Relaxed structures from a DFT study of these cases:
- a Ga vacancy with added 3 H near the interface of amorphous SiO2 on amorphous InGaZnO4 (model 2)
- a Ga vacancy near the interface of amorphous SiO2 on amorphous InGaZnO4 (model 2)

They can include metastable forms and reference structures, such as a clean host or a free molecule. Learned potentials proposed many of the starting structures, and made any amorphous part.

A periodic cell (Ga19H3In20O150Si35Zn20), relaxed in r2SCAN:
247
Lattice="11 0 0 0 11 0 0 0 26.7144" pbc="T T T"
In 8.372 5.762 0.075
In 10.994 9.047 0.087
Zn 9.02 1.172 0.247
O 6.976 1.438 0.166
O 3.523 9.075 0.157
O 7.245 3.936 0.53
Zn 10.723 3.529 0.634
O 6.698 6.899 0.743
O 6.808 9.479 0.918
Zn 5.891 0.157 0.994
O 9.745 10.565 1.008
Ga 2.544 10.537 1.125
Zn 2.666 7.583 1.255
O 9.743 7.84 1.33
Zn 2.354 2.568 1.746
O 3.956 6.257 1.702
O 4.228 0.062 1.817
O 9.533 2.42 1.8
O 1.446 9.191 1.832
O 1.013 4.091 2.038
O 9.065 5.342 2.092
O 1.624 0.867 2.178
In 8.497 9.254 2.288
Zn 10.708 6.565 2.358
Zn 10.565 0.75 2.463
In 7.892 3.452 2.596
In 5.72 6.678 2.601
O 3.531 3.342 2.992
O 1.486 6.848 2.962
In 2.838 5.262 3.205
O 6.602 2.029 3.394
O 7.466 7.661 3.463
Ga 4.562 10.283 3.491
O 8.948 10.846 3.562
O 6.75 5.084 3.651
Ga 1.625 8.609 3.657
O 3.534 8.772 3.715
In 0.064 3.638 3.828
Ga 8.489 6.002 3.836
O 6.368 10.218 3.767
Zn 4.814 2.414 4.052
Zn 1.919 0.855 4.283
O 0.167 1.665 4.272
Ga 7.371 0.69 4.442
O 9.141 4.085 4.419
O 4.44 6.273 4.424
O 10.066 6.745 4.432
O 3.855 0.646 4.517
O 0.918 10.041 4.64
O 1.547 4.662 5.111
Zn 6.881 8.704 5.121
Zn 10.099 0.133 5.18
Ga 5.73 5.16 5.338
Ga 3.718 7.736 5.457
O 4.567 3.667 5.632
O 1.795 7.807 5.553
O 8.628 1.364 5.677
O 5.026 9.037 5.966
In 0.253 6.358 6.123
O 6.652 6.756 6.122
O 8.3 9.6 6.104
Ga 2.769 3.65 6.185
O 6.161 1.001 6.262
O 2.376 1.83 6.325
In 9.024 3.265 6.438
O 7.037 4.247 6.424
In 4.295 0.098 6.542
Ga 1.099 9.51 6.484
O 0.008 0.008 6.965
O 3.968 6.691 7.029
O 9.554 5.327 7.133
Zn 7.835 0.413 7.302
Zn 6.122 2.728 7.293
Ga 7.749 5.832 7.31
O 2.697 9.901 7.297
O 10.864 8.34 7.429
Ga 0.912 1.517 7.464
O 10.877 3.033 7.453
Zn 5.561 7.757 7.485
Ga 9.056 8.876 7.576
O 2.815 4.149 7.949
O 8.007 2.294 8.164
O 1.055 6.113 8.17
Ga 2.97 6.002 8.391
O 8.215 7.437 8.364
O 4.433 0.618 8.621
Zn 10.988 4.537 8.678
O 8.386 10.164 8.786
Zn 3.376 2.559 8.951
O 7.214 5.263 9.044
O 5.449 8.761 9.036
O 1.727 1.521 9.136
O 5.352 3.098 9.058
Ga 0.648 7.829 9.217
In 3.558 9.678 9.201
O 2.549 7.73 9.55
Ga 8.616 2.685 9.834
O 4.227 5.832 9.789
Ga 8.724 6.187 9.813
Ga 5.684 4.725 9.891
O 0.496 9.598 9.983
Zn 9.838 10.615 10.039
O 10.026 1.548 10.15
O 9.459 4.386 10.181
O 10.334 7.068 10.248
In 7.079 8.951 10.256
In 5.372 1.271 10.397
Ga 0.747 2.028 10.573
O 0.96 3.894 10.823
O 7.379 2.084 11.117
O 3.783 2.512 11.101
O 3.486 10.549 11.082
H 1.807 4.232 11.196
Ga 3.634 6.987 11.205
O 7.859 7.119 11.167
H 4.178 3.379 11.288
O 6.103 10.554 11.316
O 8.736 9.74 11.512
O 5.893 4.68 11.735
In 1.549 10.073 11.716
O 5.236 7.795 11.927
Zn 10.466 4.681 11.966
O 0.93 1.081 12.104
O 2.826 5.61 12.207
In 9.649 7.954 12.258
O 2.632 8.233 12.292
In 7.585 0.309 12.527
H 3.151 2.752 12.626
Zn 6.959 3.346 12.66
In 6.679 6.387 12.752
In 4.349 9.572 12.797
O 10.704 6.296 12.903
Zn 1.476 6.856 13.118
O 0.215 9.139 13.22
O 6.167 1.838 13.512
O 2.746 3.101 13.456
O 8.12 4.698 13.488
O 10.369 3.438 13.632
O 8.142 7.567 13.817
O 2.421 10.445 13.812
O 9.027 0.695 13.851
In 0.915 2.005 13.923
In 3.51 4.94 14.042
O 5.66 10.454 14.142
O 5.313 6.088 14.38
Si 1.105 9.777 14.444
Si 9.183 4.073 14.58
Si 5.615 0.955 14.769
O 2.208 6.293 15.047
O 0.176 10.987 15.06
Si 9.528 10.947 15.165
O 4.147 1.413 15.278
Si 8.123 8.081 15.349
O 8.898 9.486 15.347
O 8.292 3.005 15.418
O 3.988 8.129 15.482
Si 5.271 7.143 15.644
O 1.37 8.71 15.616
O 1.623 2.456 15.735
O 9.834 5 15.758
O 6.55 8.09 15.761
O 6.617 1.108 16.05
Si 2.5 7.61 15.954
Si 3.161 2.373 16.113
O 3.899 3.92 16.081
O 9.206 0.779 16.502
Si 7.992 1.839 16.495
O 8.829 7.218 16.499
O 5.066 6.173 16.921
Si 9.368 5.822 17.08
Si 4.633 4.685 17.368
O 2.545 7.478 17.554
O 3.161 1.947 17.663
O 5.907 3.847 17.828
O 8.205 5.056 17.902
O 7.98 2.409 18.002
O 10.525 6.156 18.159
O 0.748 0.762 18.398
Si 7.378 3.812 18.509
O 3.626 4.775 18.606
Si 2.018 1.753 18.778
Si 2.579 7.89 19.118
O 1.387 3.159 19.264
O 9.855 9.769 19.264
O 2.993 9.428 19.393
Si 10.863 0.033 19.56
Si 10.857 6.537 19.706
O 1.138 7.512 19.723
O 3.657 7.015 19.925
O 2.893 1.05 19.953
O 7.348 3.84 20.119
Si 3.801 5.426 20.09
O 9.955 1.127 20.364
O 0.132 5.139 20.501
O 9.709 7.421 20.453
Si 2.571 10.562 20.488
Si 9.302 8.983 20.621
O 0.974 10.461 20.606
Si 1.265 3.981 20.653
O 5.259 5.231 20.689
O 2.665 4.732 20.998
O 7.713 9.042 20.993
Si 6.483 4.441 21.356
Si 9.418 0.587 21.805
O 1.007 2.872 21.802
O 9.843 9.974 21.849
O 7.795 0.538 21.908
O 3.218 10.423 21.935
O 7.349 5.462 22.23
Si 7.261 10.014 22.245
O 5.848 3.259 22.254
O 5.672 9.88 22.343
O 10.058 1.519 22.954
Si 4.395 10.601 23.006
Si 0.477 2.274 23.197
O 4.831 1.114 23.353
O 9.62 4.987 23.409
O 8.803 7.398 23.373
Si 8.251 5.869 23.509
Si 5.284 2.632 23.613
O 7.864 9.737 23.735
O 1.395 1.228 24.051
O 3.94 3.374 24.197
O 0.481 3.493 24.244
O 0.934 6.023 24.305
Si 8.877 8.652 24.398
O 3.877 9.919 24.367
Si 10.775 4.904 24.511
O 6.44 2.793 24.753
O 3.215 7.361 24.83
O 7.533 5.615 24.905
O 10.318 9.147 24.857
Si 2.051 6.389 25.418
Si 3.998 8.678 25.384
O 5.583 8.349 25.465
Si 1.206 1.282 25.677
Si 3.459 3.536 25.732
O 8.163 8.158 25.803
O 2.751 4.973 25.935
O 10.222 4.917 26.059
O 10.785 1.85 26.211
O 2.378 2.378 26.277
O 1.53 10.823 26.287
Si 6.362 2.896 26.375
O 1.3 7.161 26.624
Si 6.74 8.252 26.559
O 4.76 3.187 26.68

A periodic cell (Ga19H3In20O150Si35Zn20), relaxed in r2SCAN:
247
Lattice="11 0 0 0 11 0 0 0 26.7144" pbc="T T T"
In 8.378 5.768 0.077
In 10.99 9.051 0.084
Zn 9.019 1.171 0.236
O 6.978 1.442 0.157
O 3.52 9.076 0.155
O 7.242 3.942 0.523
Zn 10.722 3.527 0.631
O 6.701 6.904 0.741
O 6.804 9.483 0.915
Zn 5.894 0.165 0.991
O 9.741 10.566 1.005
Ga 2.539 10.544 1.116
Zn 2.658 7.588 1.252
O 9.737 7.84 1.322
Zn 2.349 2.576 1.747
O 3.949 6.264 1.697
O 4.223 0.072 1.798
O 9.527 2.42 1.787
O 1.443 9.197 1.828
O 1.008 4.1 2.035
O 9.061 5.343 2.087
O 1.616 0.874 2.166
In 8.492 9.253 2.287
Zn 10.706 6.567 2.351
Zn 10.552 0.753 2.461
In 7.886 3.45 2.584
In 5.714 6.681 2.593
O 3.529 3.355 2.986
O 1.48 6.859 2.965
In 2.834 5.272 3.206
O 6.591 2.025 3.367
O 7.456 7.66 3.464
Ga 4.551 10.297 3.47
O 6.738 5.085 3.643
O 8.934 10.841 3.562
Ga 1.616 8.623 3.655
O 3.524 8.791 3.725
In 0.061 3.65 3.828
Ga 8.477 5.999 3.829
O 6.351 10.21 3.757
Zn 4.812 2.426 4.046
Zn 1.907 0.864 4.269
O 0.157 1.675 4.259
Ga 7.345 0.691 4.439
O 9.13 4.083 4.402
O 4.433 6.292 4.418
O 10.054 6.753 4.411
O 3.839 0.659 4.491
O 0.897 10.053 4.631
O 1.541 4.674 5.109
Zn 6.857 8.703 5.116
Zn 10.095 0.147 5.177
Ga 5.72 5.175 5.332
Ga 3.713 7.755 5.458
O 4.554 3.684 5.631
O 1.784 7.83 5.554
O 8.618 1.346 5.669
O 5.023 9.042 5.998
In 0.243 6.388 6.093
O 6.639 6.747 6.135
O 8.252 9.599 6.125
O 6.149 1.027 6.182
Ga 2.762 3.659 6.191
O 2.385 1.84 6.314
In 9 3.243 6.408
O 7.026 4.239 6.407
In 4.281 0.13 6.517
Ga 1.074 9.532 6.481
O 0.006 0.034 6.966
O 3.954 6.703 7.019
O 9.538 5.318 7.09
Zn 7.787 0.4 7.298
Zn 6.077 2.728 7.257
Ga 7.719 5.795 7.33
O 2.672 9.943 7.283
O 10.866 3.022 7.414
O 10.825 8.363 7.416
Ga 0.936 1.529 7.466
Zn 5.561 7.754 7.5
Ga 8.999 8.849 7.587
O 2.74 4.215 7.939
O 7.975 2.287 8.139
O 1.02 6.157 8.155
Ga 2.944 6.053 8.381
O 8.192 7.386 8.363
Zn 10.9 4.586 8.543
O 4.667 0.42 8.57
O 8.314 10.124 8.803
O 5.275 3.095 8.989
O 1.75 1.572 9.143
O 7.214 5.191 9.076
Zn 3.238 2.857 9.199
Ga 0.622 7.846 9.197
O 5.372 8.542 9.174
In 3.584 9.691 9.155
O 2.549 7.753 9.519
Ga 8.612 2.703 9.794
O 4.194 5.803 9.796
Ga 8.709 6.168 9.828
Ga 5.648 4.659 9.934
O 0.485 9.596 9.986
Zn 9.797 10.567 10.017
O 9.979 1.503 10.093
O 9.545 4.378 10.132
O 10.314 7.087 10.23
In 5.355 1.288 10.337
In 7.02 8.928 10.341
Ga 0.677 1.959 10.569
O 3.925 2.625 11.05
O 3.485 10.572 11.041
O 7.376 2.133 11.084
O 1.065 3.721 11.089
Ga 3.79 7.166 11.079
O 7.885 7.103 11.194
O 6.102 10.604 11.34
O 8.734 9.732 11.533
O 5.957 4.752 11.742
H 3.011 4.958 11.681
In 1.571 10.062 11.703
H 3.486 2.657 11.936
H 1.733 3.638 11.852
O 5.347 7.892 11.931
Zn 10.534 4.662 11.963
O 0.85 1.003 12.106
O 3.063 5.766 12.21
In 9.672 7.941 12.245
O 2.728 8.261 12.249
In 7.634 0.379 12.476
Zn 6.928 3.374 12.65
O 10.8 6.302 12.843
In 6.711 6.396 12.802
In 4.398 9.672 12.775
Zn 1.494 7.028 13.15
O 2.582 3.338 13.18
O 0.318 9.056 13.259
O 6.234 1.837 13.522
O 8.109 4.703 13.528
O 10.355 3.433 13.639
In 1.001 2.086 13.85
O 8.212 7.545 13.834
O 2.466 10.469 13.798
O 9.023 0.704 13.86
In 3.467 4.891 14.147
O 5.657 10.468 14.193
O 5.272 6.103 14.388
Si 1.157 9.817 14.461
Si 9.186 4.068 14.595
Si 5.655 0.977 14.778
O 0.197 0.013 15.027
O 2.223 6.389 15.006
O 4.181 1.498 15.224
Si 9.553 10.958 15.158
O 8.952 9.483 15.346
Si 8.172 8.081 15.358
O 8.308 3.011 15.458
O 4.032 8.16 15.557
O 1.686 2.498 15.686
Si 5.297 7.15 15.659
O 6.591 8.079 15.738
O 1.439 8.8 15.677
O 9.851 5.01 15.76
Si 2.534 7.66 15.985
O 6.621 1.126 16.084
Si 3.194 2.38 16.133
O 3.921 3.935 16.133
O 9.222 0.77 16.509
Si 8.013 1.835 16.519
O 8.856 7.227 16.529
O 5.122 6.178 16.945
Si 9.392 5.821 17.09
Si 4.678 4.701 17.407
O 2.548 7.445 17.576
O 3.171 1.906 17.661
O 5.936 3.842 17.863
O 8.235 5.048 17.916
O 8.01 2.398 18.032
O 10.554 6.147 18.167
O 0.754 0.758 18.401
Si 7.414 3.805 18.532
O 3.651 4.785 18.627
Si 2.027 1.74 18.785
Si 2.585 7.882 19.136
O 1.415 3.158 19.26
O 9.86 9.759 19.264
O 2.998 9.423 19.393
Si 10.866 0.025 19.559
Si 10.868 6.53 19.716
O 1.144 7.512 19.745
O 2.9 1.042 19.962
O 3.662 7.017 19.955
O 7.379 3.843 20.142
Si 3.815 5.428 20.115
O 9.959 1.121 20.36
O 0.148 5.131 20.507
O 9.713 7.412 20.456
Si 2.575 10.552 20.492
Si 9.305 8.975 20.621
O 0.977 10.453 20.604
Si 1.282 3.973 20.655
O 5.278 5.236 20.698
O 2.68 4.722 21.013
O 7.716 9.036 20.991
Si 6.498 4.442 21.367
Si 9.419 0.583 21.801
O 1.014 2.856 21.793
O 9.844 9.97 21.846
O 7.796 0.534 21.898
O 3.216 10.411 21.941
O 7.351 5.471 22.242
Si 7.262 10.012 22.239
O 5.853 3.258 22.253
O 5.672 9.879 22.337
O 10.057 1.518 22.948
Si 4.398 10.599 23.006
Si 0.478 2.27 23.191
O 4.832 1.113 23.347
O 9.623 4.99 23.407
O 8.812 7.404 23.374
Si 8.259 5.877 23.515
Si 5.284 2.632 23.61
O 7.862 9.741 23.73
O 1.395 1.225 24.045
O 3.939 3.373 24.192
O 0.485 3.494 24.231
O 0.937 6.023 24.3
Si 8.879 8.661 24.397
O 3.882 9.923 24.37
Si 10.78 4.904 24.507
O 6.44 2.798 24.748
O 3.214 7.364 24.828
O 7.54 5.625 24.91
O 10.318 9.16 24.855
Si 2.051 6.391 25.416
Si 3.998 8.679 25.384
O 5.582 8.347 25.464
Si 1.204 1.283 25.671
Si 3.458 3.536 25.727
O 8.163 8.169 25.8
O 2.751 4.974 25.931
O 10.227 4.915 26.054
O 10.783 1.851 26.2
O 2.375 2.379 26.271
O 1.526 10.823 26.278
Si 6.361 2.899 26.37
O 1.297 7.162 26.62
Si 6.74 8.256 26.556
O 4.759 3.187 26.674

A periodic cell (Ga19H3In20O150Si35Zn20, charge +1, net moment 1 μB), relaxed in r2SCAN:
247
Lattice="11 0 0 0 11 0 0 0 26.7144" pbc="T T T"
O 4.712 3.2 0.006
In 10.957 9.048 0.022
O 3.455 9.13 0.009
In 8.388 5.857 0.112
Zn 8.99 1.194 0.231
O 6.957 1.511 0.216
Zn 10.703 3.543 0.631
O 7.189 4.024 0.602
O 6.628 6.958 0.695
Zn 5.841 0.203 0.949
O 6.75 9.523 0.888
Ga 2.506 10.534 1.042
O 9.707 10.563 0.976
Zn 2.664 7.613 1.184
O 9.686 7.815 1.251
Zn 2.341 2.568 1.739
O 3.917 6.284 1.693
O 4.18 0.051 1.777
O 9.518 2.433 1.814
O 1.445 9.178 1.79
O 0.998 4.079 2.045
O 1.575 0.859 2.105
O 9.053 5.365 2.113
In 8.454 9.265 2.231
Zn 10.672 6.591 2.342
Zn 10.518 0.747 2.433
In 7.873 3.475 2.607
In 5.697 6.681 2.569
O 1.441 6.843 2.949
O 3.495 3.336 3.019
In 2.798 5.265 3.176
O 6.576 2.064 3.424
O 7.435 7.685 3.425
Ga 4.53 10.293 3.453
O 8.927 10.847 3.542
Ga 1.621 8.59 3.62
O 6.731 5.113 3.665
O 3.523 8.773 3.705
In 0.044 3.61 3.832
Ga 8.46 6.029 3.845
O 6.329 10.246 3.766
Zn 1.893 0.751 4.117
Zn 4.787 2.427 4.085
O 0.203 1.639 4.281
Ga 7.362 0.702 4.418
O 9.131 4.097 4.428
O 4.413 6.274 4.422
O 10.02 6.797 4.435
O 3.789 0.644 4.496
O 0.893 10.004 4.607
O 1.528 4.657 5.097
Zn 6.854 8.716 5.08
Zn 10.086 0.144 5.165
Ga 5.711 5.193 5.347
Ga 3.7 7.721 5.46
O 1.788 7.792 5.548
O 8.607 1.372 5.673
O 4.544 3.692 5.679
O 5 9.033 5.96
In 0.187 6.382 6.116
O 6.667 6.786 6.124
O 8.252 9.604 6.091
Ga 2.737 3.676 6.169
O 6.106 1.019 6.276
In 8.999 3.293 6.443
O 6.991 4.273 6.448
In 4.259 0.068 6.514
Ga 1.083 9.468 6.459
O 2.552 1.842 6.572
O 0.018 10.978 6.937
O 4.007 6.678 7.055
O 10.957 3.023 7.223
O 9.512 5.337 7.163
Zn 7.799 0.419 7.276
Zn 6.074 2.753 7.296
Ga 7.716 5.84 7.346
O 2.67 9.863 7.314
O 10.81 8.322 7.402
Ga 0.905 1.467 7.475
Zn 5.578 7.799 7.473
Ga 9.018 8.861 7.545
O 2.676 4.181 7.975
O 7.919 2.335 8.143
O 1.111 6.204 8.102
Ga 3.019 6.04 8.439
O 8.162 7.461 8.438
Zn 0.542 4.364 8.472
O 4.44 0.539 8.627
Zn 3.392 2.389 8.624
O 8.382 10.172 8.752
O 7.157 5.253 9.084
O 5.42 8.722 9.075
O 1.722 1.579 9.161
O 5.236 3.027 9.152
Ga 0.616 7.752 9.217
In 3.51 9.617 9.216
O 2.563 7.649 9.669
O 10.048 1.512 9.767
Ga 8.608 2.614 9.804
O 4.164 5.702 9.912
Ga 8.711 6.105 9.876
O 0.568 9.512 9.945
Zn 9.935 10.594 9.947
Ga 5.661 4.656 9.986
In 7.176 8.866 10.149
In 5.461 1.144 10.341
O 10.31 6.992 10.26
O 0.301 3.981 10.398
Ga 0.653 2.084 10.555
O 9.099 4.299 10.572
O 7.442 1.923 11.1
O 3.462 10.588 11.079
O 7.863 7.079 11.235
Ga 3.579 6.914 11.296
O 6.172 10.412 11.312
O 8.857 9.687 11.423
In 1.519 10.057 11.739
O 4.435 2.281 11.846
H 3.421 2.458 11.785
O 2.045 2.901 11.839
O 6.01 4.559 11.832
O 0.407 0.849 11.924
H 2.178 3.876 11.884
O 5.223 7.636 11.935
H 4.86 3.16 11.971
Zn 10.425 4.666 12.109
In 9.646 7.926 12.307
O 2.789 5.6 12.426
O 2.705 8.323 12.405
In 7.737 0.201 12.468
In 4.541 9.532 12.605
Zn 7.203 3.246 12.684
In 6.689 6.337 12.828
O 10.749 6.305 12.951
Zn 1.437 7.058 13.3
O 0.319 9.075 13.365
O 6.54 1.682 13.578
In 1.13 1.916 13.584
O 10.481 3.23 13.665
O 8.243 4.467 13.767
O 2.086 10.988 13.847
O 8.194 7.452 13.893
O 5.482 10.406 14.166
O 8.511 10.73 14.223
In 3.464 5.182 14.296
O 5.354 6.213 14.51
O 2.418 3.291 14.626
Si 1.01 9.989 14.552
Si 5.722 0.886 14.74
Si 9.353 3.766 14.755
O 4.29 1.576 15.111
O 2.183 6.579 15.174
O 10.919 10.984 15.214
Si 8.239 7.758 15.491
Si 9.392 10.454 15.497
O 8.64 2.571 15.602
O 4.12 8.265 15.652
O 1.628 9.085 15.719
Si 3.363 2.66 15.795
Si 5.39 7.28 15.781
O 6.705 8.182 15.847
O 9.373 8.86 15.813
O 10.112 4.67 15.898
O 6.524 1.042 16.143
O 4.238 4.042 16.143
Si 2.601 7.866 16.085
O 8.498 6.523 16.487
Si 7.97 1.531 16.664
O 8.913 0.236 16.814
O 2.478 2.136 17.006
O 5.189 6.328 17.074
Si 9.548 5.514 17.178
Si 4.91 4.797 17.466
O 2.569 7.611 17.658
O 6.251 4.058 17.861
O 10.63 6.303 18.095
O 0.52 0.845 18.23
O 7.872 2.124 18.157
O 8.779 4.576 18.235
Si 1.817 1.823 18.448
O 3.812 4.692 18.621
Si 7.579 3.612 18.679
O 1.33 3.189 19.153
Si 2.632 7.92 19.242
O 9.899 9.765 19.249
O 2.94 1.064 19.344
Si 10.803 0.105 19.493
O 3.101 9.427 19.557
Si 10.897 6.587 19.691
O 1.178 7.559 19.826
O 3.693 6.952 19.956
Si 3.85 5.364 20.111
O 9.877 1.164 20.312
O 7.375 3.671 20.269
Si 2.642 10.784 20.312
O 0.144 5.156 20.437
O 9.719 7.435 20.429
O 1.044 10.715 20.48
Si 1.243 3.966 20.578
Si 9.319 9 20.599
O 5.285 5.155 20.749
O 2.665 4.66 20.935
O 7.725 9.063 20.946
Si 6.478 4.34 21.441
O 3.321 0.004 21.747
O 0.979 2.85 21.722
Si 9.389 0.611 21.766
O 9.874 10.013 21.802
O 7.77 0.552 21.863
O 5.619 9.934 22.211
Si 7.217 10.035 22.173
O 5.804 3.157 22.306
O 7.3 5.391 22.313
O 10.028 1.549 22.909
Si 4.382 10.69 22.92
Si 0.457 2.286 23.142
O 8.746 7.401 23.349
O 9.594 4.995 23.417
Si 8.227 5.869 23.544
O 4.948 1.037 23.617
Si 5.294 2.606 23.712
O 7.805 9.745 23.662
O 1.356 1.239 24.017
O 3.711 9.791 24.081
O 3.915 3.333 24.225
O 0.475 3.505 24.189
O 0.912 6.024 24.283
Si 8.818 8.675 24.35
Si 10.758 4.903 24.504
O 6.446 2.907 24.822
O 3.227 7.297 24.801
O 10.264 9.165 24.803
O 7.543 5.656 24.964
Si 3.938 8.692 25.244
Si 2.031 6.375 25.394
O 5.541 8.466 25.384
Si 1.146 1.296 25.64
Si 3.418 3.523 25.748
O 8.103 8.231 25.769
O 2.698 4.954 25.941
O 10.216 4.921 26.057
O 10.732 1.877 26.181
O 1.444 10.826 26.24
O 2.335 2.359 26.276
Si 6.333 2.973 26.44
Si 6.671 8.31 26.506
O 1.284 7.179 26.584

A periodic cell (Ga19H3In20O150Si35Zn20, charge +2), relaxed in r2SCAN:
247
Lattice="11 0 0 0 11 0 0 0 26.7144" pbc="T T T"
In 8.342 5.848 0.083
O 3.45 9.143 0.051
In 10.985 9.071 0.068
O 6.979 1.516 0.199
Zn 9.002 1.225 0.25
Zn 10.685 3.582 0.608
O 7.203 4.016 0.574
O 6.607 6.965 0.708
Zn 5.852 0.226 0.944
O 6.758 9.54 0.905
Ga 2.52 10.559 1.092
O 9.726 10.614 1.069
Zn 2.645 7.629 1.198
O 9.693 7.887 1.298
Zn 2.308 2.564 1.697
O 3.885 6.281 1.667
O 4.199 0.079 1.788
O 9.534 2.463 1.845
O 1.438 9.206 1.813
O 0.989 4.08 2.019
O 9.037 5.39 2.088
O 1.599 0.869 2.212
In 8.413 9.259 2.277
Zn 10.643 6.612 2.353
Zn 10.52 0.736 2.505
In 7.836 3.468 2.588
In 5.658 6.667 2.567
O 3.512 3.348 2.9
O 1.426 6.869 2.93
In 2.763 5.255 3.145
O 6.561 2.042 3.412
O 7.404 7.672 3.422
Ga 4.537 10.292 3.448
O 6.697 5.086 3.631
Ga 1.611 8.615 3.642
O 8.925 10.856 3.567
O 3.517 8.786 3.713
In 10.966 3.582 3.756
Ga 8.416 6.012 3.837
O 6.338 10.237 3.791
Zn 4.747 2.422 4.007
O 0.083 1.601 4.236
Zn 1.871 0.859 4.366
O 9.075 4.084 4.405
O 4.382 6.258 4.387
O 9.988 6.798 4.386
O 3.82 0.64 4.507
Ga 7.279 0.727 4.507
O 0.842 10.019 4.632
O 1.48 4.628 5.005
Zn 6.87 8.685 5.094
Zn 9.998 0.001 5.223
Ga 5.664 5.14 5.323
Ga 3.698 7.7 5.454
O 1.774 7.794 5.52
O 4.484 3.654 5.561
O 8.614 1.333 5.716
In 0.199 6.295 5.988
O 6.668 6.722 6.032
O 5.033 8.989 5.969
Ga 2.693 3.678 6.133
O 8.316 9.594 6.06
O 6.156 1.004 6.269
O 2.243 1.857 6.256
In 8.927 3.277 6.441
In 4.333 0.004 6.484
O 6.925 4.209 6.465
Ga 1.052 9.438 6.468
O 9.447 5.308 7.042
O 4.022 6.634 7.012
O 10.958 10.957 6.951
O 2.664 9.904 7.209
Ga 7.687 5.837 7.325
Zn 7.818 0.412 7.371
Ga 0.8 1.512 7.442
Zn 6.055 2.73 7.407
O 10.801 3.044 7.382
O 10.773 8.301 7.425
Zn 5.621 7.698 7.459
Ga 8.959 8.82 7.577
O 1.112 5.999 7.849
O 2.899 4.111 7.907
O 7.864 2.258 8.26
Ga 2.962 6.006 8.372
O 8.03 7.449 8.379
O 4.425 0.553 8.547
Zn 0.027 4.554 8.636
Zn 3.332 2.389 8.704
O 8.303 10.104 8.8
O 7.024 5.231 9.024
O 5.386 8.629 9.045
O 1.707 1.425 9.068
Ga 0.472 7.529 9.089
In 3.504 9.494 9.079
O 5.182 2.998 9.26
O 2.329 7.691 9.313
O 10.319 6.178 9.693
O 10.004 1.353 9.915
O 4.119 5.804 9.904
Ga 8.559 2.461 9.958
Ga 5.566 4.652 10.032
Ga 8.534 5.812 9.964
Zn 9.737 10.488 10.14
In 7.054 8.748 10.237
In 5.449 1.095 10.29
O 0.421 3.777 10.36
O 10.983 8.921 10.385
Ga 0.709 1.952 10.525
O 8.798 4.111 10.791
O 3.319 10.396 10.907
O 8.024 7.049 11.219
O 7.322 1.806 11.257
O 6.024 10.348 11.275
Ga 3.841 6.768 11.486
O 8.633 9.651 11.583
In 1.482 9.798 11.62
Zn 10.479 4.601 11.842
O 5.998 4.722 11.814
O 0.591 0.704 11.933
O 2.144 2.762 11.85
H 2.301 3.729 11.851
O 4.401 1.728 12.011
H 3.476 2.158 11.956
O 5.384 7.727 12.045
O 2.747 8.091 12.244
In 9.744 8.003 12.278
O 2.965 5.435 12.5
In 7.51 0.091 12.605
Zn 7.169 3.347 12.614
O 10.857 6.307 12.578
In 4.404 9.657 12.642
H 4.963 2.101 12.771
In 6.865 6.341 12.899
Zn 1.537 6.83 13.243
O 0.418 8.973 13.378
In 1.028 1.946 13.55
O 8.256 4.696 13.611
O 10.539 3.441 13.667
O 2.563 10.488 13.675
O 8.972 0.664 13.871
O 5.992 2.363 13.863
O 8.335 7.561 13.883
O 5.816 10.746 13.982
In 3.635 5.007 14.342
Si 1.295 9.855 14.449
O 5.452 6.172 14.519
O 2.555 3.029 14.583
Si 9.365 4.075 14.647
O 0.325 0.138 14.886
Si 5.756 1.129 14.888
O 2.293 6.482 15.142
Si 9.661 10.977 15.131
Si 8.322 8.103 15.412
O 9.201 9.454 15.368
O 8.531 3.011 15.531
O 4.306 1.295 15.624
O 4.172 8.209 15.671
O 10.046 5.038 15.79
Si 5.465 7.237 15.776
O 6.737 8.213 15.784
O 1.637 8.986 15.753
Si 3.339 2.531 15.915
O 6.829 1.109 16.099
Si 2.65 7.77 16.09
O 4.204 3.962 16.185
O 9.393 0.756 16.507
Si 8.199 1.833 16.572
O 8.928 7.189 16.572
O 2.315 2.228 17.078
Si 9.551 5.819 17.14
O 5.317 6.247 17.059
Si 4.883 4.756 17.495
O 2.619 7.529 17.669
O 6.108 3.869 17.965
O 8.447 4.989 17.978
O 8.156 2.365 18.092
O 10.691 6.215 18.213
O 0.473 0.857 18.309
Si 1.739 1.859 18.534
Si 7.593 3.782 18.617
O 3.738 4.784 18.606
O 1.266 3.224 19.244
Si 2.646 7.928 19.242
O 9.837 9.786 19.301
O 2.89 1.097 19.392
O 3.096 9.454 19.495
Si 10.774 0.1 19.562
Si 10.93 6.6 19.782
O 1.19 7.605 19.842
O 3.689 6.988 20.023
Si 3.853 5.395 20.121
O 7.515 3.834 20.224
Si 2.621 10.773 20.311
O 9.873 1.168 20.394
O 9.735 7.449 20.491
O 1.027 10.665 20.512
O 0.19 5.21 20.591
Si 1.264 3.994 20.669
O 5.326 5.165 20.663
Si 9.303 9.002 20.66
O 2.717 4.65 20.98
O 7.712 9.046 21.014
Si 6.545 4.425 21.391
Si 9.373 0.611 21.836
O 0.998 2.863 21.795
O 3.304 10.957 21.75
O 7.753 0.547 21.924
O 9.859 10.012 21.867
Si 7.197 10.029 22.226
O 5.893 3.236 22.274
O 7.312 5.514 22.274
O 5.602 9.914 22.259
Si 4.372 10.713 22.926
O 10.013 1.555 22.977
Si 0.443 2.294 23.192
O 9.58 4.999 23.417
O 8.826 7.431 23.407
O 4.952 1.098 23.527
Si 8.236 5.913 23.531
Si 5.33 2.655 23.653
O 7.776 9.743 23.723
O 1.354 1.244 24.053
O 3.717 9.878 24.15
O 3.952 3.377 24.195
O 0.457 3.515 24.242
O 0.904 6.044 24.283
Si 8.821 8.707 24.402
Si 10.747 4.927 24.503
O 6.475 2.903 24.789
O 3.209 7.353 24.803
O 7.509 5.68 24.929
O 10.236 9.268 24.884
Si 3.932 8.735 25.271
Si 2.03 6.402 25.386
O 5.535 8.495 25.411
Si 1.157 1.318 25.668
Si 3.442 3.552 25.717
O 8.106 8.214 25.808
O 2.715 4.981 25.915
O 10.192 4.963 26.055
O 10.742 1.891 26.221
O 2.352 2.39 26.273
O 1.451 10.863 26.304
Si 6.347 2.97 26.399
Si 6.665 8.321 26.526
O 1.275 7.197 26.585
O 4.734 3.209 26.685
